Relaxed structures: Li4PtO4

In Li4PtO4, a fraction x of the Li atoms was replaced by Na. Every composition used one cell of 9 atoms with 4 of these sites, and the atoms and the lattice relaxed.

Li4PtO4 (I4/m), relaxed in PBEsol:
{"group": "I4/m", "cell": {"a": 6.656, "c": 3.898}, "sites": [["Li", "8h", 0.1151, 0.6793, 0.5], ["O", "8h", 0.0922, 0.7253, 0], ["Pt", "2a", 0, 0, 0]]}

Li4PtO4 (I4/m), relaxed in r2SCAN+rVV10:
{"group": "I4/m", "cell": {"a": 6.586, "c": 3.908}, "sites": [["Li", "8h", 0.111, 0.6784, 0.5], ["O", "8h", 0.0941, 0.7225, 0], ["Pt", "2a", 0, 0, 0]]}

NaLi3PtO4 (Cm), relaxed in PBEsol:
{"group": "Cm", "cell": {"a": 9.997, "b": 3.799, "c": 6.943, "beta": 129.35}, "sites": [["Li", "2a", 0.1614, 0.5, 0.8517], ["Li", "2a", 0.3352, 0.5, 0.4713], ["Li", "2a", 0.3354, 0, 0.1393], ["Na", "2a", 0.1511, 0, 0.5465], ["O", "2a", 0.0915, 0, 0.814], ["O", "2a", 0.2378, 0, 0.3096], ["O", "2a", 0.2801, 0.5, 0.6971], ["O", "2a", 0.4008, 0.5, 0.1655], ["Pt", "2a", 0.0067, 0, 0.0051]]}

NaLi3PtO4 (Cm), relaxed in r2SCAN+rVV10:
{"group": "Cm", "cell": {"a": 10.01, "b": 3.753, "c": 6.93, "beta": 129.45}, "sites": [["Li", "2a", 0.1624, 0.5, 0.8496], ["Li", "2a", 0.3339, 0, 0.1401], ["Li", "2a", 0.3379, 0.5, 0.4741], ["Na", "2a", 0.1493, 0, 0.5444], ["O", "2a", 0.091, 0, 0.8123], ["O", "2a", 0.2379, 0, 0.3111], ["O", "2a", 0.2806, 0.5, 0.6968], ["O", "2a", 0.4002, 0.5, 0.1659], ["Pt", "2a", 0.0069, 0, 0.0057]]}

NaLi3PtO4 (Cm), relaxed in HSE06:
{"group": "Cm", "cell": {"a": 10.044, "b": 3.784, "c": 7.124, "beta": 130.64}, "sites": [["Li", "2a", 0.163, 0.5, 0.8414], ["Li", "2a", 0.3318, 0.5, 0.4862], ["Li", "2a", 0.3332, 0, 0.137], ["Na", "2a", 0.148, 0, 0.5458], ["O", "2a", 0.0881, 0, 0.8188], ["O", "2a", 0.2436, 0, 0.3113], ["O", "2a", 0.2775, 0.5, 0.6966], ["O", "2a", 0.404, 0.5, 0.1534], ["Pt", "2a", 0.0108, 0, 0.0095]]}

Na2Li2PtO4 (Cm), unstable to distortion according to a learned potential, relaxed in PBEsol:
{"group": "Cm", "cell": {"a": 9.871, "b": 4.381, "c": 6.929, "beta": 134.35}, "sites": [["Li", "2a", 0.3232, 0.5, 0.4517], ["Li", "2a", 0.3565, 0, 0.1687], ["Na", "2a", 0.0913, 0.5, 0.7767], ["Na", "2a", 0.1921, 0, 0.5983], ["O", "2a", 0.0923, 0, 0.8234], ["O", "2a", 0.2545, 0.5, 0.6533], ["O", "2a", 0.2706, 0, 0.348], ["O", "2a", 0.4124, 0.5, 0.1722], ["Pt", "2a", 0.0071, 0, 0.0078]]}

Na2Li2PtO4 (Cm), unstable to distortion according to a learned potential, relaxed in r2SCAN+rVV10:
{"group": "Cm", "cell": {"a": 9.756, "b": 4.372, "c": 6.844, "beta": 134.34}, "sites": [["Li", "2a", 0.3249, 0.5, 0.4467], ["Li", "2a", 0.3612, 0, 0.1743], ["Na", "2a", 0.0895, 0.5, 0.7763], ["Na", "2a", 0.194, 0, 0.6016], ["O", "2a", 0.0933, 0, 0.8224], ["O", "2a", 0.2501, 0.5, 0.6466], ["O", "2a", 0.2717, 0, 0.3506], ["O", "2a", 0.4101, 0.5, 0.1748], ["Pt", "2a", 0.0052, 0, 0.0067]]}

Na2Li2PtO4 (Cm), unstable to distortion according to a learned potential, relaxed in HSE06:
{"group": "Cm", "cell": {"a": 10.062, "b": 4.328, "c": 7.086, "beta": 134.54}, "sites": [["Li", "2a", 0.1589, 0.5, 0.469], ["Li", "2a", 0.1702, 0, 0.8131], ["Na", "2a", 0.3103, 0.5, 0.2165], ["Na", "2a", 0.4064, 0, 0.5839], ["O", "2a", 0.083, 0, 0.3349], ["O", "2a", 0.2326, 0.5, 0.8005], ["O", "2a", 0.2352, 0, 0.1355], ["O", "2a", 0.4127, 0.5, 0.6488], ["Pt", "2a", 0.4908, 0.5, 0.9978]]}

Na3LiPtO4 (Cm), relaxed in PBEsol:
{"group": "Cm", "cell": {"a": 9.862, "b": 4.519, "c": 7.045, "beta": 133.09}, "sites": [["Li", "2a", 0.3526, 0, 0.1643], ["Na", "2a", 0.0925, 0.5, 0.7854], ["Na", "2a", 0.1942, 0, 0.5984], ["Na", "2a", 0.3108, 0.5, 0.4045], ["O", "2a", 0.1012, 0, 0.8398], ["O", "2a", 0.2606, 0.5, 0.6775], ["O", "2a", 0.2652, 0, 0.3396], ["O", "2a", 0.4157, 0.5, 0.1799], ["Pt", "2a", 0.0071, 0, 0.0106]]}

Na3LiPtO4 (Cm), relaxed in r2SCAN+rVV10:
{"group": "Cm", "cell": {"a": 9.771, "b": 4.511, "c": 7.001, "beta": 133.89}, "sites": [["Li", "2a", 0.361, 0, 0.1755], ["Na", "2a", 0.0892, 0.5, 0.7816], ["Na", "2a", 0.196, 0, 0.6028], ["Na", "2a", 0.3092, 0.5, 0.4006], ["O", "2a", 0.1027, 0, 0.8402], ["O", "2a", 0.2526, 0.5, 0.6657], ["O", "2a", 0.2698, 0, 0.3469], ["O", "2a", 0.4139, 0.5, 0.1785], ["Pt", "2a", 0.0056, 0, 0.0083]]}

Na3LiPtO4 (Cm), relaxed in HSE06:
{"group": "Cm", "cell": {"a": 10.0, "b": 4.465, "c": 7.098, "beta": 132.05}, "sites": [["Li", "2a", 0.3361, 0, 0.1475], ["Na", "2a", 0.1013, 0.5, 0.7934], ["Na", "2a", 0.1935, 0, 0.5932], ["Na", "2a", 0.3191, 0.5, 0.4161], ["O", "2a", 0.0973, 0, 0.8389], ["O", "2a", 0.2544, 0, 0.3214], ["O", "2a", 0.2731, 0.5, 0.6906], ["O", "2a", 0.4207, 0.5, 0.185], ["Pt", "2a", 0.0045, 0, 0.0139]]}

Na4PtO4 (I4/m), relaxed in r2SCAN:
{"group": "I4/m", "cell": {"a": 7.095, "c": 4.661}, "sites": [["Na", "8h", 0.0907, 0.6959, 0.5], ["O", "8h", 0.0871, 0.7411, 0], ["Pt", "2a", 0, 0, 0]]}

Na4PtO4 (I4/m), relaxed in PBEsol:
{"group": "I4/m", "cell": {"a": 7.129, "c": 4.669}, "sites": [["Na", "8h", 0.092, 0.6964, 0.5], ["O", "8h", 0.0861, 0.7426, 0], ["Pt", "2a", 0, 0, 0]]}

Na4PtO4 (I4/m), relaxed in r2SCAN+rVV10:
{"group": "I4/m", "cell": {"a": 7.048, "c": 4.643}, "sites": [["Na", "8h", 0.0889, 0.6963, 0.5], ["O", "8h", 0.0881, 0.7398, 0], ["Pt", "2a", 0, 0, 0]]}

Na4PtO4 (I4/m), relaxed in HSE06:
{"group": "I4/m", "cell": {"a": 7.218, "c": 4.631}, "sites": [["Na", "8h", 0.0989, 0.6951, 0.5], ["O", "8h", 0.0816, 0.7474, 0], ["Pt", "2a", 0, 0, 0]]}
